Relaxed structures from a DFT study of K on Al's site in AlN (P63mc)

They can include metastable forms and reference structures, such as a clean host or a free molecule. Learned potentials proposed many of the starting structures, and made any amorphous part.

A periodic cell (Al149KN150), relaxed in r2SCAN:
300
Lattice="15.5355 0 0 -7.7677 13.4541 0 0 0 14.9367" pbc="T T T"
Al 0 1.792 0
Al 3.106 1.794 0.001
Al 6.212 1.792 0
Al 9.32 1.787 0.003
Al 12.428 1.787 0.003
Al -1.545 4.475 0.001
Al 1.555 4.482 0
Al 4.658 4.482 0
Al 7.758 4.475 0.001
Al 0.01 7.179 0.002
Al 3.106 7.176 0
Al 6.203 7.179 0.002
Al -4.661 9.88 0.002
Al -1.545 9.874 0.003
Al 1.556 9.869 0.001
Al 4.657 9.869 0.001
Al 7.757 9.874 0.003
Al -6.216 12.56 0.001
Al -3.107 12.56 0.001
Al 0.001 12.559 0
Al 3.106 12.558 0.001
Al 6.211 12.559 0
N 0.001 1.793 1.899
N 3.106 1.794 1.901
N 6.212 1.793 1.899
N 9.322 1.786 1.896
N 12.427 1.786 1.896
N -1.543 4.477 1.89
N 1.555 4.484 1.9
N 4.658 4.484 1.9
N 7.756 4.477 1.89
N 10.874 4.49 1.893
N -3.109 7.175 1.903
N 0.013 7.183 1.895
N 3.106 7.178 1.898
N 6.2 7.183 1.895
N 9.322 7.175 1.903
N -4.661 9.883 1.891
N -1.541 9.876 1.896
N 1.556 9.87 1.9
N 4.656 9.87 1.9
N 7.754 9.876 1.896
N -6.215 12.56 1.9
N -3.107 12.56 1.9
N 0.002 12.56 1.898
N 3.106 12.559 1.901
N 6.21 12.56 1.898
Al 1.552 0.899 2.49
Al 4.66 0.899 2.49
Al 7.768 0.899 2.489
Al 10.874 0.899 2.494
Al 13.98 0.899 2.489
Al 0.003 3.585 2.491
Al 3.106 3.587 2.49
Al 6.21 3.584 2.491
Al 9.316 3.584 2.469
Al 12.433 3.584 2.469
Al -1.537 6.27 2.451
Al 1.558 6.277 2.486
Al 4.655 6.277 2.486
Al 7.75 6.27 2.451
Al 10.874 6.273 2.492
Al -3.104 8.987 2.451
Al 0.006 8.973 2.486
Al 3.106 8.971 2.488
Al 6.207 8.973 2.486
Al 9.317 8.987 2.451
Al -4.661 11.669 2.489
Al -1.55 11.668 2.485
Al 1.555 11.664 2.49
Al 4.658 11.664 2.49
Al 7.763 11.668 2.485
N -1.522 6.266 4.342
N 7.735 6.266 4.342
N -3.102 9.005 4.343
N 9.315 9.005 4.343
N 1.554 0.898 4.39
N 4.659 0.898 4.39
N 7.764 0.897 4.385
N 10.874 0.901 4.393
N 13.985 0.897 4.385
N 0.006 3.585 4.391
N 3.106 3.586 4.39
N 6.207 3.585 4.391
N 9.3 3.581 4.353
N 12.449 3.581 4.353
N 1.561 6.275 4.384
N 4.651 6.275 4.384
N 10.874 6.292 4.443
N 0.002 8.971 4.388
N 3.106 8.97 4.389
N 6.21 8.971 4.388
N -4.661 11.668 4.392
N -1.551 11.672 4.383
N 1.554 11.663 4.39
N 4.659 11.663 4.39
N 7.764 11.672 4.383
Al -3.052 7.205 4.855
Al 9.265 7.205 4.855
Al -0.001 1.792 4.978
Al 3.106 1.794 4.977
Al 6.214 1.792 4.978
Al 9.317 1.797 4.985
Al 12.431 1.797 4.985
Al 10.874 4.426 4.978
Al -1.555 4.481 4.964
Al 1.555 4.482 4.978
Al 4.658 4.482 4.978
Al 7.768 4.481 4.964
Al 0.014 7.174 4.964
Al 3.106 7.176 4.975
Al 6.199 7.174 4.964
Al -4.661 9.87 4.952
Al -1.545 9.883 4.961
Al 1.556 9.871 4.978
Al 4.656 9.871 4.978
Al 7.758 9.883 4.961
Al -6.217 12.562 4.975
Al -3.105 12.562 4.975
Al 0.003 12.564 4.977
Al 3.106 12.563 4.981
Al 6.21 12.564 4.977
N -2.692 7.411 6.714
N 8.905 7.411 6.714
N 10.874 4.17 6.779
N 9.288 1.741 6.881
N 12.46 1.741 6.881
N 0.006 1.788 6.88
N 3.106 1.791 6.878
N 6.206 1.788 6.88
N -1.554 4.483 6.875
N 1.555 4.481 6.881
N 4.657 4.481 6.881
N 7.767 4.483 6.875
N 0.055 7.182 6.869
N 3.106 7.179 6.876
N 6.158 7.182 6.869
N -4.661 9.85 6.873
N -1.515 9.915 6.866
N 1.561 9.871 6.878
N 4.652 9.871 6.878
N 7.728 9.915 6.866
N -6.214 12.556 6.88
N -3.109 12.556 6.88
N 0.001 12.555 6.877
N 3.106 12.552 6.879
N 6.212 12.555 6.877
K 10.874 6.442 7.435
Al 1.557 0.898 7.47
Al 4.656 0.898 7.47
Al 7.755 0.883 7.475
Al 10.874 0.897 7.462
Al 13.993 0.883 7.475
Al 9.327 3.538 7.467
Al 12.421 3.538 7.467
Al 0.001 3.578 7.468
Al 3.106 3.581 7.47
Al 6.212 3.578 7.468
Al -1.444 6.249 7.494
Al 7.656 6.249 7.494
Al 1.58 6.27 7.473
Al 4.633 6.27 7.473
Al 0.016 8.977 7.466
Al 3.106 8.972 7.468
Al 6.196 8.977 7.466
Al -3.055 9.079 7.494
Al 9.268 9.079 7.494
Al -4.661 11.669 7.468
Al -1.542 11.689 7.474
Al 1.556 11.664 7.468
Al 4.657 11.664 7.468
Al 7.755 11.689 7.474
N 1.555 0.893 9.369
N 4.657 0.893 9.369
N 7.76 0.89 9.375
N 10.874 0.895 9.369
N 13.989 0.89 9.375
N -0.003 3.587 9.37
N 3.106 3.584 9.369
N 6.215 3.587 9.37
N 9.319 3.581 9.379
N 12.429 3.581 9.379
N -1.554 6.279 9.376
N 1.555 6.276 9.371
N 4.657 6.276 9.371
N 7.767 6.279 9.376
N -3.105 8.962 9.374
N -0.001 8.967 9.368
N 3.106 8.967 9.368
N 6.214 8.967 9.368
N 9.318 8.962 9.374
N -4.661 11.649 9.368
N -1.555 11.659 9.372
N 1.552 11.659 9.369
N 4.661 11.659 9.369
N 7.768 11.659 9.372
N 10.874 6.28 9.841
Al 0 1.792 9.961
Al 3.106 1.792 9.96
Al 6.213 1.792 9.961
Al 9.319 1.789 9.961
Al 12.43 1.789 9.961
Al -1.564 4.477 9.97
Al 1.552 4.48 9.96
Al 4.661 4.48 9.96
Al 7.777 4.477 9.97
Al 10.874 4.462 10.029
Al 0.006 7.175 9.97
Al 3.106 7.176 9.963
Al 6.207 7.175 9.97
Al -4.661 9.857 9.977
Al -1.547 9.868 9.972
Al 1.555 9.867 9.959
Al 4.658 9.867 9.959
Al 7.76 9.868 9.972
Al -6.214 12.555 9.961
Al -3.109 12.555 9.961
Al 0.001 12.556 9.964
Al 3.106 12.558 9.957
Al 6.212 12.556 9.964
Al -3.089 7.178 10.059
Al 9.302 7.178 10.059
N 0.002 1.791 11.859
N 3.106 1.792 11.859
N 6.211 1.791 11.859
N 9.314 1.78 11.862
N 12.434 1.78 11.862
N 10.874 4.415 11.93
N -1.553 4.485 11.872
N 1.555 4.483 11.858
N 4.658 4.483 11.858
N 7.766 4.485 11.872
N -3.046 7.209 11.942
N 0.012 7.175 11.865
N 3.106 7.176 11.859
N 6.201 7.175 11.865
N 9.259 7.209 11.942
N -4.661 9.862 11.874
N -1.549 9.875 11.866
N 1.554 9.866 11.857
N 4.659 9.866 11.857
N 7.762 9.875 11.866
N -6.214 12.557 11.858
N -3.109 12.557 11.858
N 0 12.554 11.861
N 3.106 12.553 11.856
N 6.213 12.554 11.861
Al 10.874 6.272 12.332
Al 1.554 0.897 12.449
Al 4.659 0.897 12.449
Al 7.764 0.892 12.449
Al 10.874 0.894 12.447
Al 13.984 0.892 12.449
Al 0.002 3.585 12.449
Al 3.106 3.585 12.449
Al 6.211 3.585 12.449
Al 3.106 8.97 12.448
Al 1.554 11.66 12.448
Al 4.658 11.66 12.448
Al 9.313 3.568 12.473
Al 12.435 3.568 12.473
Al -1.532 6.276 12.483
Al 1.559 6.275 12.45
Al 4.653 6.275 12.45
Al 7.745 6.276 12.483
Al -3.096 8.985 12.485
Al 0.003 8.97 12.451
Al 6.21 8.97 12.451
Al 9.309 8.985 12.485
Al -4.661 11.663 12.451
Al -1.552 11.666 12.452
Al 7.765 11.666 12.452
N 1.554 0.897 14.348
N 4.659 0.897 14.348
N 7.764 0.895 14.347
N 10.874 0.894 14.345
N 13.984 0.895 14.347
N 0.007 3.583 14.345
N 3.106 3.586 14.347
N 6.206 3.583 14.345
N 1.558 6.276 14.348
N 4.655 6.276 14.348
N 10.874 6.279 14.311
N 0.003 8.972 14.348
N 3.106 8.97 14.347
N 6.209 8.971 14.348
N -4.661 11.669 14.346
N -1.553 11.665 14.349
N 1.554 11.66 14.347
N 4.659 11.66 14.347
N 7.766 11.665 14.349
N 9.31 3.579 14.366
N 12.438 3.579 14.366
N -1.54 6.274 14.375
N 7.753 6.274 14.375
N -3.105 8.983 14.376
N 9.317 8.983 14.376
Al 10.874 4.494 14.913
Al -3.118 7.168 14.917
Al 9.331 7.168 14.917

A periodic cell (Al149KN150, charge -1, net moment 1 μB), relaxed in r2SCAN:
300
Lattice="15.5355 0 0 -7.7677 13.4541 0 0 0 14.9367" pbc="T T T"
Al 0.001 1.793 0.001
Al 3.107 1.794 0.002
Al 6.213 1.792 0.001
Al 9.321 1.786 0.003
Al 12.429 1.788 0.002
Al -1.544 4.479 0
Al 1.554 4.484 0.001
Al 4.658 4.483 0.001
Al 7.759 4.476 0.002
Al 0.005 7.178 0.002
Al 3.104 7.176 0.001
Al 6.203 7.179 0.003
Al -4.658 9.878 0.002
Al -1.548 9.87 0.003
Al 1.552 9.867 0.002
Al 4.656 9.868 0.002
Al 7.759 9.873 0.003
Al -6.214 12.56 0.001
Al -3.106 12.559 0.001
Al 0 12.557 0.002
Al 3.106 12.558 0.002
Al 6.212 12.559 0.001
N 0.001 1.793 1.899
N 3.107 1.794 1.901
N 6.212 1.792 1.9
N 9.321 1.784 1.895
N 12.427 1.784 1.894
N -1.543 4.478 1.886
N 1.555 4.484 1.899
N 4.658 4.484 1.899
N 7.755 4.476 1.888
N 10.874 4.49 1.882
N -3.112 7.173 1.882
N 0.008 7.182 1.894
N 3.103 7.178 1.899
N 6.198 7.184 1.894
N 9.322 7.175 1.892
N -4.66 9.881 1.888
N -1.545 9.871 1.895
N 1.552 9.868 1.902
N 4.654 9.87 1.901
N 7.752 9.876 1.894
N -6.215 12.56 1.899
N -3.107 12.559 1.9
N 0 12.557 1.899
N 3.105 12.557 1.902
N 6.21 12.559 1.899
Al 7.754 6.272 2.448
Al 9.319 8.984 2.448
Al 1.552 0.899 2.491
Al 4.661 0.897 2.491
Al 7.768 0.896 2.491
Al 10.874 0.899 2.495
Al 13.98 0.9 2.491
Al -0.001 3.588 2.493
Al 3.105 3.588 2.491
Al 6.211 3.585 2.492
Al 9.318 3.586 2.465
Al 12.433 3.587 2.465
Al -1.551 6.275 2.465
Al 1.55 6.279 2.491
Al 4.652 6.278 2.487
Al 10.88 6.276 2.497
Al -3.107 8.972 2.465
Al -0.002 8.969 2.495
Al 3.102 8.97 2.491
Al 6.207 8.973 2.488
Al -4.66 11.664 2.492
Al -1.553 11.66 2.491
Al 1.552 11.661 2.493
Al 4.657 11.664 2.491
Al 7.764 11.668 2.487
N 9.297 3.577 4.346
N 12.451 3.577 4.344
N -1.533 6.263 4.344
N 7.73 6.267 4.336
N -3.11 8.996 4.346
N 9.312 9.007 4.336
N 1.554 0.898 4.39
N 4.659 0.898 4.39
N 7.763 0.894 4.386
N 10.874 0.9 4.394
N 13.985 0.897 4.386
N 0.006 3.584 4.39
N 3.106 3.586 4.39
N 6.207 3.585 4.391
N 1.555 6.276 4.386
N 4.647 6.275 4.383
N 10.864 6.284 4.427
N -0.003 8.968 4.394
N 3.104 8.97 4.391
N 6.208 8.973 4.388
N -4.662 11.668 4.391
N -1.554 11.666 4.386
N 1.552 11.661 4.391
N 4.658 11.663 4.391
N 7.764 11.673 4.383
Al 9.271 7.204 4.853
Al -0.001 1.795 4.981
Al 3.107 1.794 4.978
Al 6.215 1.791 4.979
Al 9.317 1.798 4.984
Al 12.431 1.802 4.987
Al 10.877 4.432 4.971
Al -1.559 4.487 4.97
Al 1.552 4.485 4.981
Al 4.657 4.483 4.978
Al 7.771 4.483 4.959
Al -3.06 7.199 4.971
Al -0.006 7.169 4.987
Al 3.099 7.175 4.979
Al 6.197 7.174 4.963
Al -4.658 9.863 4.959
Al -1.559 9.867 4.984
Al 1.548 9.866 4.984
Al 4.653 9.87 4.98
Al 7.76 9.881 4.963
Al -6.215 12.56 4.978
Al -3.105 12.557 4.979
Al -0.003 12.558 4.981
Al 3.104 12.562 4.984
Al 6.21 12.564 4.979
N 8.876 7.432 6.695
N 10.879 4.128 6.758
N -2.796 7.35 6.758
N 9.283 1.731 6.88
N 12.466 1.734 6.882
N 0.01 1.789 6.882
N 3.109 1.792 6.879
N 6.208 1.791 6.881
N -1.547 4.481 6.876
N 1.563 4.478 6.882
N 4.66 4.481 6.882
N 7.772 4.488 6.873
N 0.071 7.172 6.882
N 3.108 7.177 6.878
N 6.145 7.184 6.867
N -4.662 9.86 6.873
N -1.518 9.93 6.88
N 1.558 9.87 6.881
N 4.65 9.872 6.879
N 7.725 9.921 6.867
N -6.211 12.559 6.882
N -3.108 12.564 6.881
N -0.001 12.557 6.88
N 3.105 12.551 6.881
N 6.213 12.555 6.878
Al 1.559 0.899 7.47
Al 4.657 0.899 7.47
Al 7.753 0.878 7.476
Al 10.877 0.899 7.459
Al 13.998 0.884 7.475
Al 9.332 3.525 7.457
Al 12.431 3.542 7.457
Al -0.002 3.589 7.467
Al 3.108 3.581 7.47
Al 6.217 3.581 7.467
Al -1.513 6.299 7.457
Al 1.573 6.271 7.475
Al 4.629 6.271 7.473
Al 7.648 6.261 7.483
K 10.728 6.363 7.512
Al -3.048 8.991 7.457
Al -0.001 8.966 7.459
Al 3.101 8.97 7.467
Al 6.197 8.979 7.464
Al 9.276 9.081 7.483
Al -4.654 11.661 7.467
Al -1.545 11.682 7.476
Al 1.551 11.661 7.467
Al 4.657 11.665 7.467
Al 7.758 11.691 7.473
N 1.558 0.895 9.371
N 4.66 0.897 9.371
N 7.761 0.893 9.377
N 10.876 0.896 9.369
N 13.992 0.89 9.376
N 0.003 3.586 9.372
N 3.111 3.584 9.371
N 6.22 3.59 9.37
N 9.325 3.584 9.373
N 12.432 3.581 9.376
N -1.547 6.279 9.376
N 1.565 6.273 9.376
N 4.661 6.276 9.372
N 7.773 6.284 9.369
N -3.102 8.968 9.373
N 0.001 8.968 9.369
N 3.108 8.967 9.37
N 6.215 8.969 9.368
N 9.319 8.962 9.369
N -4.66 11.654 9.37
N -1.553 11.667 9.377
N 1.553 11.66 9.37
N 4.663 11.66 9.37
N 7.77 11.661 9.372
N 10.875 6.278 9.934
Al 0.003 1.794 9.959
Al 3.109 1.793 9.961
Al 6.215 1.794 9.96
Al 9.321 1.791 9.959
Al 12.433 1.792 9.957
Al -1.559 4.488 9.958
Al 1.554 4.481 9.959
Al 4.663 4.481 9.96
Al 7.783 4.482 9.965
Al 10.882 4.451 10.042
Al -3.075 7.186 10.042
Al 0.004 7.172 9.957
Al 3.108 7.175 9.963
Al 6.21 7.177 9.967
Al -4.651 9.854 9.965
Al -1.551 9.868 9.959
Al 1.552 9.866 9.955
Al 4.658 9.867 9.957
Al 7.764 9.869 9.967
Al -6.21 12.556 9.96
Al -3.107 12.556 9.96
Al 0.001 12.556 9.964
Al 3.107 12.559 9.955
Al 6.214 12.556 9.963
Al 9.297 7.189 10.073
N 0.004 1.791 11.859
N 3.108 1.793 11.86
N 6.212 1.793 11.86
N 9.313 1.779 11.861
N 12.438 1.777 11.86
N 10.876 4.395 11.938
N -1.551 4.483 11.867
N 1.558 4.482 11.859
N 4.66 4.483 11.859
N 7.768 4.486 11.869
N -3.029 7.219 11.938
N 0.019 7.176 11.86
N 3.11 7.177 11.861
N 6.2 7.175 11.864
N 9.244 7.22 11.949
N -4.662 9.865 11.869
N -1.544 9.88 11.861
N 1.557 9.867 11.856
N 4.66 9.867 11.857
N 7.761 9.878 11.864
N -6.214 12.558 11.859
N -3.108 12.559 11.86
N 0.002 12.556 11.862
N 3.108 12.554 11.856
N 6.214 12.554 11.861
Al 10.881 6.275 12.266
Al 1.555 0.897 12.449
Al 4.66 0.897 12.45
Al 7.765 0.892 12.449
Al 10.876 0.895 12.445
Al 13.986 0.892 12.448
Al 0.002 3.586 12.446
Al 3.107 3.586 12.449
Al 6.213 3.586 12.447
Al 1.56 6.277 12.448
Al 0.002 8.969 12.445
Al 3.106 8.97 12.447
Al 6.211 8.971 12.449
Al -4.66 11.662 12.447
Al -1.551 11.665 12.449
Al 1.555 11.659 12.447
Al 4.659 11.66 12.447
Al 9.313 3.565 12.476
Al 12.442 3.565 12.474
Al -1.527 6.278 12.474
Al 4.654 6.276 12.45
Al 7.743 6.277 12.486
Al -3.092 8.987 12.476
Al 9.31 8.991 12.486
Al 7.766 11.667 12.45
N 1.555 0.897 14.348
N 4.659 0.897 14.348
N 7.764 0.894 14.348
N 10.875 0.893 14.344
N 13.986 0.894 14.347
N 0.009 3.582 14.343
N 3.107 3.586 14.348
N 6.206 3.583 14.344
N 1.558 6.277 14.347
N 4.655 6.277 14.348
N 10.874 6.279 14.285
N 0.003 8.971 14.344
N 3.106 8.97 14.347
N 6.209 8.972 14.346
N -4.661 11.67 14.344
N -1.553 11.665 14.348
N 1.554 11.66 14.348
N 4.659 11.66 14.347
N 7.766 11.666 14.348
N 9.308 3.577 14.367
N 12.442 3.576 14.365
N -1.537 6.272 14.365
N 7.75 6.272 14.375
N -3.105 8.986 14.367
N 9.318 8.987 14.375
Al 10.876 4.501 14.901
Al -3.121 7.166 14.901
Al 9.338 7.166 14.905

A periodic cell (Al149KN150, charge -2), relaxed in r2SCAN:
300
Lattice="15.5355 0 0 -7.7677 13.4541 0 0 0 14.9367" pbc="T T T"
Al 0 1.793 0.001
Al 3.106 1.794 0.003
Al 6.213 1.793 0.001
Al 9.32 1.787 0.003
Al 12.428 1.787 0.003
Al -1.544 4.479 0
Al 1.554 4.484 0.001
Al 4.659 4.484 0.001
Al 7.757 4.479 0
Al 0.006 7.179 0.003
Al 3.106 7.176 0.002
Al 6.207 7.179 0.003
Al -4.661 9.878 0
Al -1.548 9.87 0.003
Al 1.553 9.866 0.003
Al 4.66 9.866 0.003
Al 7.761 9.87 0.003
Al -6.215 12.558 0.001
Al -3.108 12.558 0.001
Al -0.001 12.557 0.002
Al 3.106 12.557 0.003
Al 6.213 12.557 0.002
N 0.001 1.793 1.899
N 3.106 1.794 1.902
N 6.212 1.793 1.899
N 9.321 1.781 1.892
N 12.427 1.781 1.892
N -1.541 4.477 1.882
N 1.555 4.484 1.899
N 4.658 4.484 1.899
N 7.754 4.477 1.882
N 10.874 4.488 1.871
N -3.111 7.174 1.871
N 0.01 7.183 1.892
N 3.106 7.177 1.899
N 6.202 7.183 1.892
N 9.324 7.174 1.871
N -4.661 9.882 1.882
N -1.542 9.872 1.892
N 1.554 9.867 1.902
N 4.658 9.867 1.902
N 7.755 9.872 1.892
N -6.215 12.559 1.899
N -3.107 12.559 1.899
N 0 12.557 1.899
N 3.106 12.555 1.902
N 6.212 12.557 1.899
Al 1.552 0.896 2.493
Al 4.661 0.896 2.493
Al 7.768 0.897 2.493
Al 10.874 0.898 2.497
Al 13.98 0.897 2.493
Al -0.001 3.588 2.494
Al 3.106 3.589 2.493
Al 6.214 3.588 2.494
Al 9.317 3.588 2.46
Al 12.431 3.588 2.46
Al -1.553 6.276 2.46
Al 1.552 6.28 2.493
Al 4.661 6.28 2.493
Al 7.765 6.276 2.46
Al 10.874 6.279 2.498
Al -3.109 8.972 2.46
Al -0.002 8.969 2.497
Al 3.106 8.969 2.494
Al 6.215 8.969 2.497
Al 9.322 8.972 2.46
Al -4.661 11.66 2.494
Al -1.554 11.659 2.493
Al 1.552 11.661 2.494
Al 4.66 11.661 2.494
Al 7.767 11.659 2.493
N 9.292 3.573 4.335
N 12.456 3.573 4.335
N -1.527 6.262 4.335
N 7.74 6.262 4.335
N -3.109 9.001 4.335
N 9.322 9.001 4.335
N 1.554 0.898 4.39
N 4.659 0.898 4.39
N 7.763 0.893 4.386
N 10.874 0.898 4.394
N 13.986 0.893 4.386
N 0.007 3.583 4.39
N 3.106 3.587 4.39
N 6.205 3.583 4.39
N 1.558 6.277 4.386
N 4.655 6.277 4.386
N 10.874 6.279 4.407
N -0.001 8.969 4.394
N 3.106 8.969 4.393
N 6.214 8.969 4.394
N -4.661 11.67 4.39
N -1.553 11.666 4.386
N 1.553 11.66 4.393
N 4.66 11.66 4.393
N 7.766 11.666 4.386
Al -0.002 1.794 4.981
Al 3.106 1.794 4.979
Al 6.215 1.794 4.981
Al 9.318 1.803 4.987
Al 12.43 1.803 4.987
Al 10.874 4.437 4.96
Al -1.562 4.489 4.964
Al 1.552 4.486 4.981
Al 4.661 4.486 4.981
Al 7.775 4.489 4.964
Al -3.067 7.199 4.96
Al -0.008 7.169 4.987
Al 3.106 7.173 4.983
Al 6.221 7.169 4.987
Al 9.28 7.199 4.96
Al -4.661 9.857 4.964
Al -1.563 9.864 4.987
Al 1.55 9.865 4.986
Al 4.662 9.865 4.986
Al 7.776 9.864 4.987
Al -6.216 12.556 4.981
Al -3.107 12.556 4.981
Al -0.003 12.559 4.983
Al 3.106 12.56 4.986
Al 6.216 12.559 4.983
N 10.874 4.08 6.727
N -2.758 7.378 6.727
N 8.97 7.378 6.727
N 9.277 1.723 6.882
N 12.471 1.723 6.882
N 0.009 1.792 6.883
N 3.106 1.794 6.879
N 6.203 1.792 6.883
N -1.553 4.484 6.873
N 1.559 4.477 6.883
N 4.653 4.477 6.883
N 7.766 4.484 6.873
N 0.082 7.173 6.882
N 3.106 7.175 6.881
N 6.13 7.173 6.882
N -4.661 9.868 6.873
N -1.515 9.94 6.882
N 1.56 9.87 6.883
N 4.653 9.87 6.883
N 7.728 9.94 6.882
N 3.106 12.549 6.883
N -6.212 12.567 6.883
N -3.111 12.567 6.883
N -0.001 12.558 6.881
N 6.214 12.558 6.881
Al 9.324 3.53 7.444
Al 12.424 3.53 7.444
Al -1.506 6.311 7.444
Al 7.718 6.311 7.444
Al -3.056 8.996 7.444
Al 9.269 8.996 7.444
Al 1.558 0.9 7.47
Al 4.655 0.9 7.47
Al 7.748 0.879 7.475
Al 10.874 0.9 7.456
Al 14 0.879 7.475
Al -0.007 3.592 7.465
Al 3.106 3.582 7.47
Al 6.22 3.592 7.465
Al 1.578 6.271 7.475
Al 4.635 6.271 7.475
Al -0.003 8.968 7.456
Al 3.106 8.967 7.467
Al 6.216 8.968 7.456
Al -4.661 11.653 7.465
Al -1.548 11.686 7.475
Al 1.551 11.661 7.467
Al 4.662 11.661 7.467
Al 7.761 11.686 7.475
K 10.874 6.278 7.605
N 1.556 0.899 9.372
N 4.657 0.899 9.372
N 7.758 0.893 9.377
N 10.874 0.897 9.368
N 13.99 0.893 9.377
N -0.002 3.589 9.371
N 3.106 3.584 9.372
N 6.215 3.589 9.371
N 9.325 3.586 9.369
N 12.423 3.586 9.369
N -1.555 6.283 9.369
N 1.561 6.273 9.377
N 4.652 6.273 9.377
N 7.768 6.283 9.369
N -3.104 8.967 9.369
N 0 8.97 9.368
N 3.106 8.968 9.371
N 6.213 8.97 9.368
N 9.317 8.967 9.369
N -4.661 11.658 9.371
N -1.555 11.67 9.377
N 1.551 11.661 9.371
N 4.662 11.661 9.371
N 7.768 11.67 9.377
Al 0.001 1.796 9.959
Al 3.106 1.794 9.961
Al 6.212 1.796 9.959
Al 9.318 1.794 9.954
Al 12.431 1.794 9.954
Al -1.567 4.492 9.953
Al 1.551 4.482 9.959
Al 4.662 4.482 9.959
Al 7.779 4.492 9.953
N 10.874 6.279 10.03
Al 0 7.173 9.954
Al 3.106 7.175 9.963
Al 6.212 7.173 9.954
Al -4.661 9.852 9.953
Al -1.556 9.869 9.954
Al 1.551 9.865 9.953
Al 4.662 9.865 9.953
Al 7.769 9.869 9.954
Al -6.212 12.557 9.959
Al -3.111 12.557 9.959
Al -0.001 12.557 9.963
Al 3.106 12.559 9.953
Al 6.214 12.557 9.963
Al 10.874 4.443 10.061
Al -3.071 7.197 10.061
Al 9.284 7.197 10.061
N 0.003 1.792 11.859
N 3.106 1.794 11.861
N 6.21 1.792 11.859
N 9.31 1.776 11.858
N 12.438 1.776 11.858
N 10.874 4.377 11.949
N -1.553 4.484 11.864
N 1.556 4.482 11.859
N 4.657 4.482 11.859
N 7.766 4.484 11.864
N -3.015 7.229 11.949
N 0.02 7.176 11.858
N 3.106 7.178 11.862
N 6.193 7.176 11.858
N 9.227 7.229 11.949
N -4.661 9.867 11.864
N -1.544 9.884 11.858
N 1.556 9.868 11.856
N 4.657 9.868 11.856
N 7.756 9.884 11.858
N -6.215 12.561 11.859
N -3.108 12.561 11.859
N 0.001 12.556 11.862
N 3.106 12.554 11.856
N 6.211 12.556 11.862
Al 10.874 6.279 12.215
Al 1.554 0.898 12.45
Al 4.659 0.898 12.45
Al 7.763 0.892 12.447
Al 10.874 0.896 12.442
Al 13.985 0.892 12.447
Al 0 3.587 12.444
Al 3.106 3.587 12.45
Al 6.213 3.587 12.444
Al 1.559 6.278 12.447
Al 4.653 6.278 12.447
Al 0 8.97 12.442
Al 3.106 8.971 12.447
Al 6.212 8.97 12.442
Al -4.661 11.661 12.444
Al -1.552 11.666 12.447
Al 1.554 11.66 12.447
Al 4.659 11.659 12.447
Al 7.764 11.666 12.447
Al 9.306 3.562 12.477
Al 12.442 3.562 12.477
Al -1.525 6.279 12.477
Al 7.738 6.279 12.477
Al -3.093 8.995 12.477
Al 9.306 8.995 12.477
N 1.554 0.898 14.348
N 4.659 0.898 14.348
N 7.763 0.893 14.346
N 10.874 0.892 14.342
N 13.985 0.893 14.346
N 0.009 3.582 14.342
N 3.106 3.586 14.348
N 6.204 3.582 14.342
N 1.558 6.277 14.346
N 4.654 6.277 14.346
N 10.874 6.279 14.267
N 0.003 8.972 14.342
N 3.106 8.97 14.348
N 6.209 8.972 14.342
N -4.661 11.671 14.342
N -1.553 11.666 14.346
N 1.554 11.66 14.348
N 4.659 11.66 14.348
N 7.766 11.666 14.346
N 9.304 3.574 14.366
N 12.445 3.574 14.366
N -1.534 6.271 14.366
N 7.747 6.271 14.366
N -3.104 8.991 14.366
N 9.317 8.991 14.366
Al 10.874 4.506 14.891
Al -3.126 7.165 14.891
Al 9.339 7.165 14.891
